Relaxed point defects in Ta5B6 (Cmmm)

Each is one defect in a periodic cell, named by the atoms that it adds and removes. Nearby atoms may have rearranged, and its site needn't be the most stable one. Unless it was free, the lattice is the bulk crystal's, which may come from another functional.

Cu in place of one Ta atom (B54CuTa44), relaxed in r2SCAN:
99
Lattice="9.4261 0 0 0 0 -9.8632 -4.7131 11.3283 0" pbc="T T T"
B 1.575 0.891 -8.217
B 4.713 0.888 -8.217
B 7.851 0.891 -8.217
B 0 1.859 -8.217
B 3.148 1.861 -8.216
B 6.278 1.861 -8.216
Ta 0 4.388 -8.22
Ta 3.138 4.411 -8.225
Ta 6.288 4.411 -8.225
Ta -1.556 6.935 -8.228
Ta 1.556 6.935 -8.228
Ta 4.713 6.926 -8.224
B -1.558 9.468 -8.223
B 1.558 9.468 -8.223
B 4.713 9.467 -8.218
B -3.135 10.429 -8.219
B 0 10.406 -8.241
B 3.135 10.429 -8.219
Ta 0 0.002 -6.568
Ta 3.142 0.001 -6.573
Ta 6.284 0.001 -6.573
Ta 1.572 2.592 -6.577
Ta 4.713 2.597 -6.575
Ta 7.854 2.592 -6.577
B -1.57 5.149 -6.583
B 1.57 5.149 -6.583
B 4.713 5.147 -6.574
B 0 6.197 -6.573
B 3.136 6.2 -6.583
B 6.29 6.2 -6.583
Ta -3.14 8.743 -6.575
Ta 0 8.731 -6.567
Ta 3.14 8.743 -6.575
B 1.575 0.902 -4.932
B 4.713 0.902 -4.932
B 7.851 0.902 -4.932
B 0 1.872 -4.932
B 3.143 1.873 -4.932
B 6.283 1.873 -4.932
Ta 0 4.403 -4.932
Ta 3.14 4.409 -4.932
Ta 6.286 4.409 -4.932
Ta -1.572 6.928 -4.932
Ta 1.572 6.928 -4.932
Ta 4.713 6.931 -4.932
B -1.573 9.465 -4.932
B 1.573 9.465 -4.932
B 4.713 9.456 -4.932
B -3.144 10.434 -4.932
B 0 10.434 -4.932
B 3.144 10.434 -4.932
Ta 0 0.002 -3.296
Ta 3.142 0.001 -3.29
Ta 6.284 0.001 -3.29
Ta 1.572 2.592 -3.286
Ta 4.713 2.597 -3.288
Ta 7.854 2.592 -3.286
B -1.57 5.149 -3.281
B 1.57 5.149 -3.281
B 4.713 5.147 -3.289
B 0 6.197 -3.29
B 3.136 6.2 -3.28
B 6.29 6.2 -3.28
Ta -3.14 8.743 -3.288
Ta 0 8.731 -3.296
Ta 3.14 8.743 -3.288
B 1.575 0.891 -1.646
B 4.713 0.888 -1.647
B 7.851 0.891 -1.646
B 0 1.859 -1.647
B 3.148 1.861 -1.647
B 6.278 1.861 -1.647
Ta 0 4.388 -1.643
Ta 3.138 4.411 -1.638
Ta 6.288 4.411 -1.638
Ta -1.556 6.935 -1.635
Ta 1.556 6.935 -1.635
Ta 4.713 6.926 -1.639
B -1.558 9.468 -1.64
B 1.558 9.468 -1.64
B 4.713 9.467 -1.645
B -3.135 10.429 -1.644
B 0 10.406 -1.622
B 3.135 10.429 -1.644
Ta 1.573 2.571 0
Ta 4.713 2.588 0
Ta 7.853 2.571 0
B -1.559 5.137 0
B 1.559 5.137 0
B 4.713 5.146 0
B 0 6.112 0
B 3.136 6.196 0
B 6.291 6.196 0
Ta -3.124 8.731 0
Cu 0 8.734 0
Ta 3.124 8.731 0
Ta -1.556 11.318 0
Ta 1.556 11.318 0
Ta 4.713 11.318 0

Cu in place of one B atom (B53CuTa45), relaxed in r2SCAN:
99
Lattice="9.4261 0 0 0 0 -9.8632 -4.7131 11.3283 0" pbc="T T T"
B 1.577 0.892 -8.219
B 7.849 0.892 -8.219
B 4.713 1.035 -8.219
B 0 1.865 -8.219
B 3.14 1.897 -8.219
B 6.286 1.897 -8.219
Ta 0 4.402 -8.219
Ta 3.141 4.407 -8.219
Ta 6.285 4.407 -8.219
Ta -1.574 6.909 -8.219
Ta 1.574 6.909 -8.219
Ta 4.713 6.922 -8.219
B -1.652 9.37 -8.219
B 1.652 9.37 -8.219
B 4.713 9.461 -8.219
B -3.147 10.42 -8.219
B 3.147 10.42 -8.219
Cu 0 10.455 -8.219
Ta 1.567 2.597 -6.573
Ta 4.713 2.614 -6.562
Ta 7.859 2.597 -6.573
B -1.572 5.13 -6.572
B 1.572 5.13 -6.572
B 4.713 5.143 -6.573
B 0 6.179 -6.574
B 3.143 6.193 -6.572
B 6.283 6.193 -6.572
Ta -3.152 8.729 -6.565
Ta 3.152 8.729 -6.565
Ta -4.713 11.327 -6.573
Ta 3.102 0.025 -6.518
Ta 6.324 0.025 -6.518
Ta 0 8.676 -6.523
B 1.566 0.903 -4.923
B 4.713 0.902 -4.932
B 7.86 0.903 -4.923
B 0 1.869 -4.929
B 3.14 1.875 -4.925
B 6.286 1.875 -4.925
Ta 0 4.403 -4.928
Ta 3.141 4.405 -4.928
Ta 6.285 4.405 -4.928
Ta -1.573 6.919 -4.926
Ta 1.573 6.919 -4.926
Ta 4.713 6.921 -4.925
B -1.573 9.461 -4.93
B 1.573 9.461 -4.93
B 4.713 9.466 -4.921
B -3.147 10.432 -4.925
B 0 10.432 -4.937
B 3.147 10.432 -4.925
Ta 0 0.002 -3.288
Ta 3.143 0.001 -3.288
Ta 6.283 0.001 -3.288
Ta 1.566 2.596 -3.288
Ta 4.713 2.597 -3.288
Ta 7.86 2.596 -3.288
B -1.57 5.133 -3.288
B 1.57 5.133 -3.288
B 4.713 5.135 -3.288
B 0 6.186 -3.288
B 3.144 6.188 -3.288
B 6.282 6.188 -3.288
Ta -3.144 8.736 -3.288
Ta 0 8.739 -3.288
Ta 3.144 8.736 -3.288
B 1.566 0.903 -1.653
B 7.86 0.903 -1.653
B 3.14 1.875 -1.65
B 6.286 1.875 -1.65
Ta 4.713 6.921 -1.651
B 4.713 9.466 -1.654
B -3.147 10.432 -1.651
B 3.147 10.432 -1.651
B 4.713 0.902 -1.644
B 0 1.869 -1.646
Ta 0 4.403 -1.648
Ta 3.141 4.405 -1.648
Ta 6.285 4.405 -1.648
Ta -1.573 6.919 -1.649
Ta 1.573 6.919 -1.649
B -1.573 9.461 -1.645
B 1.573 9.461 -1.645
B 0 10.432 -1.639
Ta 3.102 0.025 -0.057
Ta 6.324 0.025 -0.057
Ta 0 8.676 -0.052
Ta 1.567 2.597 -0.003
Ta 4.713 2.614 -0.013
Ta 7.859 2.597 -0.003
B -1.572 5.13 -0.003
B 1.572 5.13 -0.003
B 4.713 5.143 -0.003
B 0 6.179 -0.001
B 3.143 6.193 -0.003
B 6.283 6.193 -0.003
Ta -3.152 8.729 -0.011
Ta 3.152 8.729 -0.011
Ta -4.713 11.327 -0.002
